Relaxed point defects in CsGaSb4 (Pnma)

Each is one defect in a periodic cell, named by the atoms that it adds and removes. Nearby atoms may have rearranged, and its site needn't be the most stable one. Unless it was free, the lattice is the bulk crystal's, which may come from another functional.

Ga in place of one Sb atom (Cs12Ga13Sb47, charge -2), relaxed in r2SCAN:
72
Lattice="10.9606 0 0 0 12.7762 0 0 0 18.7039" pbc="T T T"
Sb 10.655 1.054 0.928
Sb 10.658 5.32 0.936
Sb 10.648 9.581 0.929
Cs 7.416 3.186 1.331
Cs 7.413 7.408 1.401
Cs 7.402 11.728 1.386
Sb 3.438 7.45 2.114
Sb 3.436 11.71 2.116
Sb 3.529 3.187 2.17
Ga 1.915 1.122 2.482
Ga 1.922 5.256 2.487
Ga 1.877 9.578 2.514
Sb 6.297 1.168 4.364
Sb 6.285 5.191 4.361
Sb 6.38 9.565 4.367
Sb 9.999 3.207 4.617
Sb 9.996 7.452 4.608
Sb 9.955 11.739 4.59
Sb 4.518 7.413 4.759
Sb 4.534 11.754 4.758
Ga 4.33 3.209 4.916
Sb 0.933 1.058 4.978
Sb 0.972 5.3 4.993
Sb 0.905 9.586 4.994
Ga 7.337 1.066 6.781
Ga 7.341 5.318 6.77
Ga 7.368 9.579 6.842
Sb 8.922 11.722 7.249
Sb 8.913 3.191 7.254
Sb 8.925 7.437 7.253
Cs 1.921 3.184 8.035
Cs 1.955 7.446 8.021
Cs 1.96 11.713 8.024
Sb 5.158 1.076 8.383
Sb 5.163 5.321 8.387
Sb 5.188 9.581 8.438
Sb 5.76 3.194 10.231
Sb 5.788 7.436 10.254
Sb 5.788 11.726 10.251
Cs 9.008 1.075 10.576
Cs 9.007 5.316 10.578
Cs 9.006 9.585 10.581
Sb 2.041 1.06 11.444
Sb 2.045 5.326 11.445
Sb 2.049 9.581 11.433
Ga 3.618 3.192 11.84
Ga 3.629 7.453 11.841
Ga 3.629 11.71 11.838
Sb 10.026 3.198 13.707
Sb 10.027 7.458 13.702
Sb 10.026 11.713 13.701
Sb 6.459 1.055 13.961
Sb 6.461 5.316 13.958
Sb 6.462 9.575 13.967
Sb 0.974 1.051 14.091
Sb 0.975 5.313 14.091
Sb 0.979 9.571 14.079
Sb 4.553 3.201 14.351
Sb 4.555 7.459 14.354
Sb 4.552 11.718 14.352
Ga 9.093 3.194 16.219
Ga 9.097 7.454 16.215
Ga 9.094 11.708 16.214
Sb 7.518 1.062 16.61
Sb 7.518 5.325 16.609
Sb 7.519 9.58 16.622
Cs 3.53 1.088 17.513
Cs 3.529 5.299 17.513
Cs 3.538 9.582 17.484
Sb 0.292 3.188 17.799
Sb 0.301 7.448 17.8
Sb 0.302 11.704 17.792

Ga in place of one Sb atom (Cs12Ga13Sb47, charge +1, atomic moments summing to 0.5 μB), relaxed in r2SCAN:
72
Lattice="10.9606 0 0 0 12.7762 0 0 0 18.7039" pbc="T T T"
Sb 10.671 1.068 0.883
Sb 10.664 5.353 0.887
Sb 10.646 9.599 0.879
Cs 7.503 3.201 1.271
Cs 7.424 7.449 1.262
Cs 7.43 11.719 1.27
Sb 3.485 7.483 2.086
Sb 3.476 11.693 2.084
Ga 1.872 5.404 2.424
Ga 1.853 0.981 2.453
Ga 1.835 9.58 2.461
Ga 2.926 3.199 2.975
Sb 6.297 1.079 4.351
Sb 6.284 5.276 4.357
Sb 6.378 9.561 4.355
Sb 10.009 3.192 4.595
Sb 10 7.444 4.557
Sb 9.973 11.71 4.577
Sb 4.454 7.467 4.766
Sb 4.461 11.691 4.758
Sb 0.946 1.04 4.996
Sb 0.969 5.301 4.99
Sb 0.924 9.575 4.971
Sb 4.491 3.185 5.146
Ga 7.352 1.029 6.813
Ga 7.346 5.32 6.809
Ga 7.372 9.552 6.831
Sb 8.896 3.18 7.216
Sb 8.943 7.428 7.206
Sb 8.937 11.695 7.225
Cs 1.954 7.455 8.114
Cs 1.958 11.684 8.122
Cs 1.892 3.178 8.189
Sb 5.176 1.038 8.398
Sb 5.176 5.329 8.403
Sb 5.209 9.563 8.43
Sb 5.765 3.18 10.22
Sb 5.801 7.437 10.262
Sb 5.796 11.699 10.253
Cs 9.012 1.064 10.611
Cs 9.017 5.308 10.603
Cs 9.027 9.573 10.603
Sb 2.045 1.059 11.469
Sb 2.046 5.333 11.469
Sb 2.054 9.582 11.468
Ga 3.613 3.197 11.835
Ga 3.629 7.457 11.844
Ga 3.628 11.711 11.843
Sb 10.043 3.201 13.712
Sb 10.03 7.456 13.698
Sb 10.03 11.715 13.7
Sb 6.498 1.068 13.941
Sb 6.496 5.324 13.939
Sb 6.508 9.587 13.951
Sb 0.973 1.049 14.11
Sb 0.976 5.32 14.112
Sb 0.97 9.571 14.106
Sb 4.592 3.209 14.315
Sb 4.604 7.474 14.324
Sb 4.601 11.727 14.325
Ga 9.093 3.201 16.206
Ga 9.083 7.462 16.194
Ga 9.084 11.722 16.196
Sb 7.517 1.076 16.604
Sb 7.52 5.328 16.6
Sb 7.521 9.593 16.615
Cs 3.528 1.079 17.375
Cs 3.534 5.356 17.368
Cs 3.553 9.602 17.379
Sb 0.323 3.213 17.768
Sb 0.31 7.473 17.754
Sb 0.315 11.721 17.753

Sb in place of one Cs atom (Cs11Ga12Sb49, charge +2), relaxed in r2SCAN:
72
Lattice="10.9606 0 0 0 12.7762 0 0 0 18.7039" pbc="T T T"
Sb 10.528 9.583 1.037
Sb 10.579 1.224 1.051
Sb 10.579 5.159 1.057
Cs 7.282 7.305 1.149
Cs 7.278 11.845 1.12
Sb 3.469 3.188 2.043
Sb 3.328 7.447 2.004
Sb 3.341 11.716 1.989
Ga 1.878 1.107 2.52
Ga 1.88 5.26 2.537
Ga 1.812 9.576 2.513
Sb 8.443 3.192 2.563
Sb 6.519 1.128 4.243
Sb 6.394 9.564 4.213
Sb 6.466 5.214 4.29
Sb 4.53 7.4 4.594
Sb 10.005 7.471 4.589
Sb 4.551 11.728 4.564
Sb 9.994 11.702 4.584
Sb 4.527 3.153 4.683
Sb 10.174 3.198 4.894
Sb 1.007 0.967 5.024
Sb 1.01 5.408 5.04
Sb 0.949 9.577 5.023
Ga 7.288 9.584 6.742
Ga 7.318 1.029 6.802
Ga 7.327 5.354 6.828
Sb 8.877 7.478 7.205
Sb 8.88 11.688 7.202
Sb 8.8 3.185 7.346
Cs 1.923 3.187 8.177
Cs 1.877 7.479 8.187
Cs 1.877 11.698 8.185
Sb 5.115 1.049 8.314
Sb 5.117 5.339 8.328
Sb 5.12 9.586 8.315
Sb 5.76 3.187 10.134
Sb 5.763 7.465 10.15
Sb 5.765 11.704 10.146
Cs 9.022 1.035 10.673
Cs 9.016 5.352 10.669
Cs 9.011 9.583 10.652
Sb 2.037 5.333 11.447
Sb 2.037 1.061 11.459
Sb 2.037 9.586 11.459
Ga 3.62 3.2 11.783
Ga 3.625 7.457 11.791
Ga 3.627 11.713 11.788
Sb 10.101 3.194 13.726
Sb 10.094 7.455 13.769
Sb 10.09 11.709 13.769
Sb 6.506 1.064 13.861
Sb 6.515 5.327 13.862
Sb 6.495 9.581 13.885
Sb 1.033 1.051 14.128
Sb 1.037 5.305 14.118
Sb 1.034 9.568 14.123
Sb 4.62 3.213 14.245
Sb 4.609 7.46 14.264
Sb 4.606 11.731 14.262
Ga 9.053 3.206 16.177
Ga 9.009 7.464 16.202
Ga 9.003 11.727 16.206
Sb 7.473 1.107 16.543
Sb 7.476 5.302 16.546
Sb 7.442 9.589 16.57
Cs 3.58 1.1 17.342
Cs 3.408 9.594 17.322
Cs 3.565 5.317 17.355
Sb 0.246 3.197 17.799
Sb 0.086 11.769 17.944
Sb 0.082 7.394 17.966

Sb in place of one Cs atom (Cs11Ga12Sb49, charge -2), relaxed in r2SCAN:
72
Lattice="10.9606 0 0 0 12.7762 0 0 0 18.7039" pbc="T T T"
Sb 10.451 1.064 0.903
Sb 10.446 5.269 0.928
Sb 10.552 9.575 0.877
Cs 7.313 7.308 1.325
Cs 7.301 11.797 1.336
Sb 3.341 3.182 2.069
Sb 3.317 7.415 2.069
Sb 3.329 11.741 2.052
Ga 1.72 1.086 2.431
Ga 1.721 5.278 2.431
Ga 1.787 9.583 2.436
Sb 8.332 3.016 2.965
Sb 6.382 1.131 4.246
Sb 6.328 5.222 4.249
Sb 5.992 9.528 4.352
Sb 10.124 7.531 4.607
Sb 9.993 11.749 4.562
Sb 4.379 3.193 4.721
Sb 4.097 7.359 4.812
Sb 4.223 11.704 4.761
Sb 10.246 3.235 4.928
Sb 1.044 0.95 5.022
Sb 1.147 5.511 5.036
Sb 1.084 9.661 5.015
Ga 7.353 1.079 6.744
Ga 7.346 5.31 6.73
Ga 7.236 9.575 6.715
Sb 8.858 7.479 7.172
Sb 8.848 11.679 7.173
Sb 8.867 3.194 7.392
Cs 1.985 3.214 8.084
Cs 1.862 7.502 8.126
Cs 1.904 11.707 8.131
Sb 5.17 1.061 8.346
Sb 5.185 5.366 8.365
Sb 5.154 9.582 8.437
Sb 5.78 3.202 10.179
Sb 5.788 11.737 10.226
Sb 5.799 7.451 10.254
Cs 9.013 1.048 10.617
Cs 9.016 5.356 10.612
Cs 9.005 9.59 10.561
Sb 2.063 1.067 11.448
Sb 2.064 5.323 11.448
Sb 2.064 9.58 11.452
Ga 3.651 3.195 11.82
Ga 3.641 7.452 11.848
Ga 3.64 11.712 11.842
Sb 10.031 3.194 13.697
Sb 10.058 7.468 13.705
Sb 10.058 11.692 13.688
Sb 6.532 1.031 13.944
Sb 6.53 5.313 13.941
Sb 6.511 9.562 13.967
Sb 0.978 1.052 14.084
Sb 0.981 5.303 14.087
Sb 1.013 9.57 14.107
Sb 4.631 3.188 14.305
Sb 4.608 7.44 14.339
Sb 4.607 11.713 14.335
Ga 9.105 3.19 16.219
Ga 9.137 7.43 16.223
Ga 9.148 11.709 16.21
Sb 7.55 1.057 16.612
Sb 7.534 5.311 16.608
Sb 7.569 9.575 16.619
Cs 3.554 9.561 17.447
Cs 3.588 1.094 17.453
Cs 3.584 5.278 17.466
Sb 0.27 3.183 17.843
Sb 0.323 7.432 17.821
Sb 0.35 11.671 17.781

Sb in place of one Cs atom (Cs11Ga12Sb49, charge +1, atomic moments summing to 0.4 μB), relaxed in r2SCAN:
72
Lattice="10.9606 0 0 0 12.7762 0 0 0 18.7039" pbc="T T T"
Sb 10.534 1.094 0.966
Sb 10.538 9.591 0.981
Sb 10.557 5.124 1.093
Cs 7.302 7.291 1.16
Cs 7.295 11.839 1.157
Sb 3.331 7.454 2.042
Sb 3.346 11.719 1.991
Sb 3.451 3.17 2.05
Ga 1.82 1.097 2.461
Ga 1.881 5.257 2.531
Ga 1.797 9.579 2.493
Sb 8.445 3.209 2.679
Sb 6.363 9.54 4.226
Sb 6.532 1.193 4.265
Sb 6.361 5.311 4.26
Sb 10.017 7.469 4.594
Sb 9.963 11.725 4.576
Sb 4.579 11.756 4.553
Sb 4.498 3.188 4.697
Sb 4.384 7.497 4.692
Sb 10.213 3.212 4.935
Sb 1.017 0.956 4.998
Sb 1.05 5.429 5.048
Sb 0.936 9.602 5.005
Ga 7.302 9.583 6.737
Ga 7.356 1.054 6.817
Ga 7.303 5.352 6.773
Sb 8.874 7.462 7.206
Sb 8.889 11.691 7.21
Sb 8.813 3.221 7.373
Cs 1.942 3.187 8.16
Cs 1.883 7.501 8.167
Cs 1.904 11.698 8.153
Sb 5.142 1.058 8.321
Sb 5.127 5.344 8.336
Sb 5.146 9.587 8.332
Sb 5.761 3.195 10.147
Sb 5.763 7.462 10.167
Sb 5.768 11.712 10.159
Cs 9.008 9.578 10.638
Cs 9.012 1.052 10.661
Cs 9.015 5.356 10.667
Sb 2.035 1.061 11.44
Sb 2.037 5.332 11.436
Sb 2.037 9.587 11.447
Ga 3.617 3.196 11.783
Ga 3.621 7.459 11.794
Ga 3.626 11.714 11.793
Sb 10.09 3.2 13.722
Sb 10.071 11.707 13.728
Sb 10.093 7.456 13.77
Sb 6.506 1.059 13.875
Sb 6.497 5.322 13.86
Sb 6.49 9.574 13.894
Sb 1.015 1.046 14.102
Sb 1.037 5.305 14.106
Sb 1.026 9.582 14.108
Sb 4.606 3.206 14.253
Sb 4.594 7.457 14.273
Sb 4.601 11.727 14.273
Ga 9.069 3.197 16.189
Ga 9.026 7.448 16.214
Ga 9.056 11.719 16.196
Sb 7.478 5.293 16.534
Sb 7.495 1.085 16.55
Sb 7.471 9.592 16.567
Cs 3.42 9.554 17.345
Cs 3.574 1.089 17.353
Cs 3.555 5.303 17.375
Sb 0.244 3.169 17.828
Sb 0.221 11.687 17.825
Sb 0.098 7.348 17.98

Sb in place of one Cs atom (Cs11Ga12Sb49, charge -1, atomic moments summing to 0.4 μB), relaxed in r2SCAN:
72
Lattice="10.9606 0 0 0 12.7762 0 0 0 18.7039" pbc="T T T"
Sb 10.536 1.007 0.858
Sb 10.54 9.602 0.873
Sb 10.5 5.245 0.97
Cs 7.309 7.311 1.239
Cs 7.304 11.839 1.276
Sb 3.395 3.174 2.076
Sb 3.332 7.444 2.085
Sb 3.343 11.708 2.056
Ga 1.771 1.077 2.422
Ga 1.787 5.274 2.437
Ga 1.759 9.576 2.441
Sb 8.267 3.053 2.919
Sb 6.418 1.185 4.331
Sb 6.332 5.264 4.263
Sb 6.187 9.505 4.322
Sb 9.904 11.772 4.549
Sb 10.01 7.491 4.584
Sb 4.395 3.221 4.744
Sb 4.401 11.682 4.694
Sb 4.205 7.452 4.798
Sb 10.198 3.225 4.93
Sb 0.997 0.958 4.987
Sb 1.068 5.474 5.009
Sb 0.919 9.643 4.975
Ga 7.354 1.075 6.837
Ga 7.307 5.329 6.764
Ga 7.269 9.579 6.761
Sb 8.864 7.464 7.2
Sb 8.872 11.689 7.202
Sb 8.85 3.219 7.405
Cs 1.96 3.196 8.116
Cs 1.873 7.511 8.142
Cs 1.923 11.696 8.12
Sb 5.158 1.062 8.386
Sb 5.14 5.34 8.373
Sb 5.14 9.586 8.412
Sb 5.786 3.204 10.206
Sb 5.794 7.45 10.223
Sb 5.797 11.715 10.229
Cs 9.017 1.045 10.643
Cs 9.022 5.362 10.646
Cs 9.017 9.575 10.593
Sb 2.059 1.061 11.448
Sb 2.056 5.327 11.456
Sb 2.057 9.584 11.464
Ga 3.637 3.194 11.818
Ga 3.64 7.455 11.83
Ga 3.642 11.712 11.836
Sb 10.066 3.193 13.724
Sb 10.066 7.457 13.736
Sb 10.065 11.696 13.694
Sb 6.514 1.038 13.943
Sb 6.51 5.305 13.922
Sb 6.501 9.564 13.949
Sb 1 1.042 14.094
Sb 1.007 5.309 14.108
Sb 1.01 9.572 14.118
Sb 4.613 3.188 14.3
Sb 4.606 7.439 14.317
Sb 4.601 11.709 14.327
Ga 9.103 3.192 16.226
Ga 9.09 7.433 16.231
Ga 9.13 11.712 16.203
Sb 7.544 1.064 16.604
Sb 7.513 5.299 16.587
Sb 7.538 9.588 16.603
Cs 3.581 1.097 17.434
Cs 3.546 9.532 17.415
Cs 3.568 5.285 17.451
Sb 0.368 11.655 17.731
Sb 0.283 3.18 17.83
Sb 0.261 7.406 17.856

Sb in place of one Ga atom (Cs12Ga11Sb49, charge +2), relaxed in r2SCAN:
72
Lattice="10.9606 0 0 0 12.7762 0 0 0 18.7039" pbc="T T T"
Sb 10.571 1.065 0.695
Sb 10.635 5.318 0.895
Sb 10.64 9.585 0.895
Cs 7.396 3.204 1.232
Cs 7.41 7.449 1.237
Cs 7.405 11.683 1.234
Sb 3.494 3.333 2.149
Sb 3.44 7.448 2.113
Sb 3.503 11.563 2.156
Sb 1.837 1.059 2.495
Ga 1.785 5.387 2.524
Ga 1.789 9.514 2.525
Sb 6.387 1.05 4.35
Sb 6.367 5.318 4.363
Sb 6.368 9.563 4.356
Sb 9.879 3.27 4.567
Sb 9.939 7.465 4.611
Sb 9.882 11.662 4.58
Sb 4.5 3.19 4.829
Sb 4.462 7.457 4.78
Sb 4.503 11.717 4.835
Sb 0.879 5.324 5.023
Sb 0.883 9.573 5.024
Sb 0.717 1.069 5.108
Ga 7.326 1.065 6.855
Ga 7.326 5.333 6.867
Ga 7.323 9.57 6.865
Sb 8.902 3.192 7.236
Sb 8.892 11.709 7.246
Sb 8.9 7.451 7.257
Cs 1.933 3.216 8.184
Cs 1.92 7.448 8.15
Cs 1.929 11.688 8.177
Sb 5.163 1.068 8.43
Sb 5.16 5.319 8.435
Sb 5.158 9.582 8.432
Sb 5.797 7.449 10.249
Sb 5.796 3.19 10.257
Sb 5.791 11.71 10.251
Cs 9.034 1.065 10.639
Cs 9.041 5.324 10.633
Cs 9.042 9.58 10.633
Sb 2.061 1.065 11.48
Sb 2.06 5.328 11.484
Sb 2.059 9.577 11.484
Ga 3.639 7.453 11.847
Ga 3.633 3.197 11.852
Ga 3.632 11.71 11.852
Sb 10.069 3.193 13.707
Sb 10.06 7.455 13.717
Sb 10.073 11.713 13.707
Sb 6.509 1.056 13.948
Sb 6.517 5.311 13.938
Sb 6.514 9.578 13.938
Sb 1.005 1.052 14.125
Sb 0.997 5.313 14.127
Sb 0.999 9.565 14.129
Sb 4.611 3.203 14.33
Sb 4.623 7.458 14.32
Sb 4.61 11.715 14.33
Ga 9.095 3.201 16.183
Ga 9.101 7.453 16.201
Ga 9.096 11.708 16.181
Sb 7.545 1.066 16.611
Sb 7.532 5.324 16.602
Sb 7.535 9.582 16.601
Cs 3.601 1.071 17.353
Cs 3.585 5.366 17.357
Cs 3.586 9.55 17.36
Sb 0.368 3.246 17.721
Sb 0.368 11.657 17.719
Sb 0.317 7.45 17.781

Sb in place of one Ga atom (Cs12Ga11Sb49, charge -2), relaxed in r2SCAN:
72
Lattice="10.9606 0 0 0 12.7762 0 0 0 18.7039" pbc="T T T"
Sb 10.071 1.117 0.497
Sb 10.651 5.281 0.879
Sb 10.727 9.614 0.916
Cs 7.294 3.284 1.308
Cs 7.495 7.468 1.327
Cs 7.407 11.624 1.307
Sb 3.466 7.349 2.114
Sb 3.719 11.481 2.144
Sb 3.511 3.207 2.174
Sb 1.788 0.918 2.289
Ga 1.826 5.267 2.525
Ga 1.938 9.508 2.511
Sb 6.445 1.074 4.387
Sb 6.426 5.347 4.413
Sb 6.469 9.525 4.42
Sb 9.809 3.266 4.606
Sb 9.961 7.488 4.64
Sb 9.933 11.714 4.578
Sb 4.442 7.483 4.81
Sb 4.564 11.698 4.839
Sb 4.5 3.234 4.864
Sb 0.875 1.092 4.991
Sb 0.887 5.276 5.009
Sb 0.976 9.598 4.997
Ga 7.363 1.066 6.89
Ga 7.349 5.339 6.913
Ga 7.398 9.55 6.911
Sb 8.919 3.205 7.3
Sb 8.986 7.431 7.314
Sb 8.962 11.72 7.259
Cs 1.96 3.19 8.077
Cs 1.966 7.469 8.056
Cs 1.978 11.72 8.085
Sb 5.179 1.09 8.461
Sb 5.158 5.36 8.463
Sb 5.213 9.59 8.468
Sb 5.804 3.216 10.3
Sb 5.78 7.459 10.321
Sb 5.788 11.743 10.311
Cs 9.03 1.067 10.585
Cs 9.017 5.351 10.611
Cs 9.006 9.595 10.601
Sb 2.044 1.072 11.444
Sb 2.048 5.32 11.425
Sb 2.02 9.587 11.429
Ga 3.626 3.2 11.866
Ga 3.59 7.463 11.859
Ga 3.603 11.713 11.869
Sb 9.99 3.229 13.634
Sb 9.991 7.47 13.704
Sb 9.979 11.717 13.657
Sb 6.518 1.037 13.907
Sb 6.49 5.324 13.945
Sb 6.468 9.543 13.952
Sb 0.932 1.067 14.075
Sb 0.961 5.315 14.064
Sb 0.945 9.589 14.073
Sb 4.616 3.178 14.339
Sb 4.588 11.727 14.345
Sb 4.541 7.445 14.351
Ga 9.102 3.246 16.148
Ga 9.097 7.464 16.219
Ga 9.074 11.705 16.164
Sb 7.514 5.348 16.613
Sb 7.514 9.585 16.604
Sb 7.617 1.095 16.708
Cs 3.593 1.049 17.399
Cs 3.541 5.313 17.414
Cs 3.53 9.573 17.439
Sb 0.337 3.202 17.703
Sb 0.281 11.731 17.747
Sb 0.319 7.454 17.795

Sb in place of one Ga atom (Cs12Ga11Sb49, charge +1, atomic moments summing to 0.5 μB), relaxed in r2SCAN:
72
Lattice="10.9606 0 0 0 12.7762 0 0 0 18.7039" pbc="T T T"
Sb 10.298 1.076 0.582
Sb 10.65 5.308 0.895
Sb 10.656 9.602 0.892
Cs 7.354 3.239 1.257
Cs 7.43 7.45 1.252
Cs 7.363 11.658 1.255
Sb 3.44 7.448 2.11
Sb 3.512 3.322 2.164
Sb 3.535 11.565 2.177
Sb 1.758 1.049 2.398
Ga 1.813 5.367 2.525
Ga 1.817 9.528 2.522
Sb 6.394 1.056 4.361
Sb 6.404 5.332 4.386
Sb 6.422 9.55 4.387
Sb 9.895 3.247 4.593
Sb 9.941 7.46 4.639
Sb 9.899 11.685 4.594
Sb 4.517 3.211 4.827
Sb 4.488 7.462 4.772
Sb 4.539 11.694 4.839
Sb 0.884 5.317 5.019
Sb 0.882 9.58 5.016
Sb 0.778 1.065 5.088
Ga 7.328 1.064 6.864
Ga 7.339 5.336 6.893
Ga 7.35 9.554 6.897
Sb 8.904 3.189 7.259
Sb 8.936 7.44 7.3
Sb 8.902 11.712 7.258
Cs 1.932 7.454 8.126
Cs 1.931 11.691 8.145
Cs 1.928 3.208 8.154
Sb 5.159 1.066 8.437
Sb 5.161 5.322 8.449
Sb 5.167 9.581 8.44
Sb 5.797 3.185 10.264
Sb 5.789 7.452 10.264
Sb 5.793 11.714 10.26
Cs 9.036 1.066 10.624
Cs 9.032 5.327 10.634
Cs 9.035 9.58 10.634
Sb 2.064 1.062 11.472
Sb 2.06 5.324 11.468
Sb 2.059 9.583 11.47
Ga 3.634 3.194 11.856
Ga 3.627 7.454 11.852
Ga 3.637 11.712 11.86
Sb 10.057 3.202 13.673
Sb 10.059 7.457 13.714
Sb 10.056 11.712 13.675
Sb 6.501 5.321 13.937
Sb 6.503 9.565 13.936
Sb 6.525 1.056 13.953
Sb 0.984 1.054 14.109
Sb 0.994 5.311 14.109
Sb 0.992 9.574 14.112
Sb 4.619 3.194 14.333
Sb 4.599 7.457 14.33
Sb 4.623 11.72 14.336
Ga 9.104 3.214 16.161
Ga 9.112 7.452 16.205
Ga 9.103 11.693 16.161
Sb 7.583 1.065 16.64
Sb 7.533 5.328 16.591
Sb 7.535 9.578 16.591
Cs 3.603 1.066 17.383
Cs 3.572 5.35 17.376
Cs 3.571 9.565 17.385
Sb 0.343 3.23 17.716
Sb 0.341 11.685 17.718
Sb 0.323 7.451 17.789

Sb in place of one Ga atom (Cs12Ga11Sb49, charge -1, atomic moments summing to 0.3 μB), relaxed in r2SCAN:
72
Lattice="10.9606 0 0 0 12.7762 0 0 0 18.7039" pbc="T T T"
Sb 10.019 1.074 0.473
Sb 10.672 5.292 0.891
Sb 10.693 9.621 0.902
Cs 7.298 3.285 1.311
Cs 7.489 7.442 1.312
Cs 7.353 11.604 1.31
Sb 3.466 7.418 2.117
Sb 3.55 3.275 2.208
Sb 3.594 11.576 2.24
Sb 1.745 1.025 2.261
Ga 1.853 5.321 2.525
Ga 1.882 9.531 2.523
Sb 6.476 1.048 4.395
Sb 6.457 5.344 4.42
Sb 6.459 9.517 4.425
Sb 9.868 3.256 4.574
Sb 9.936 7.468 4.637
Sb 9.889 11.693 4.556
Sb 4.457 7.459 4.801
Sb 4.551 3.223 4.867
Sb 4.583 11.699 4.9
Sb 0.858 1.051 4.97
Sb 0.904 5.299 5.007
Sb 0.918 9.58 5
Ga 7.386 1.06 6.896
Ga 7.376 5.328 6.921
Ga 7.394 9.533 6.918
Sb 8.964 3.187 7.273
Sb 8.991 7.424 7.317
Sb 8.962 11.698 7.253
Cs 1.972 3.191 8.074
Cs 1.982 7.459 8.057
Cs 1.979 11.709 8.075
Sb 5.205 1.072 8.472
Sb 5.184 5.337 8.473
Sb 5.203 9.588 8.462
Sb 5.804 3.198 10.318
Sb 5.795 7.462 10.309
Sb 5.799 11.722 10.315
Cs 9.026 1.066 10.579
Cs 9.02 5.339 10.605
Cs 9.017 9.591 10.599
Sb 2.047 1.067 11.448
Sb 2.037 5.33 11.416
Sb 2.035 9.585 11.438
Ga 3.601 7.457 11.847
Ga 3.61 3.204 11.86
Ga 3.611 11.712 11.866
Sb 10.004 3.219 13.633
Sb 10.029 7.464 13.706
Sb 10.007 11.714 13.651
Sb 6.492 1.059 13.902
Sb 6.454 5.33 13.948
Sb 6.459 9.564 13.944
Sb 0.928 1.068 14.071
Sb 0.964 5.306 14.058
Sb 0.96 9.589 14.077
Sb 4.589 3.185 14.337
Sb 4.544 7.465 14.343
Sb 4.597 11.734 14.341
Ga 9.084 3.235 16.138
Ga 9.082 11.693 16.149
Ga 9.101 7.455 16.213
Sb 7.51 5.341 16.601
Sb 7.521 9.579 16.592
Sb 7.621 1.076 16.703
Cs 3.627 1.062 17.423
Cs 3.53 5.326 17.411
Cs 3.529 9.592 17.447
Sb 0.291 3.185 17.73
Sb 0.292 11.725 17.735
Sb 0.317 7.459 17.793
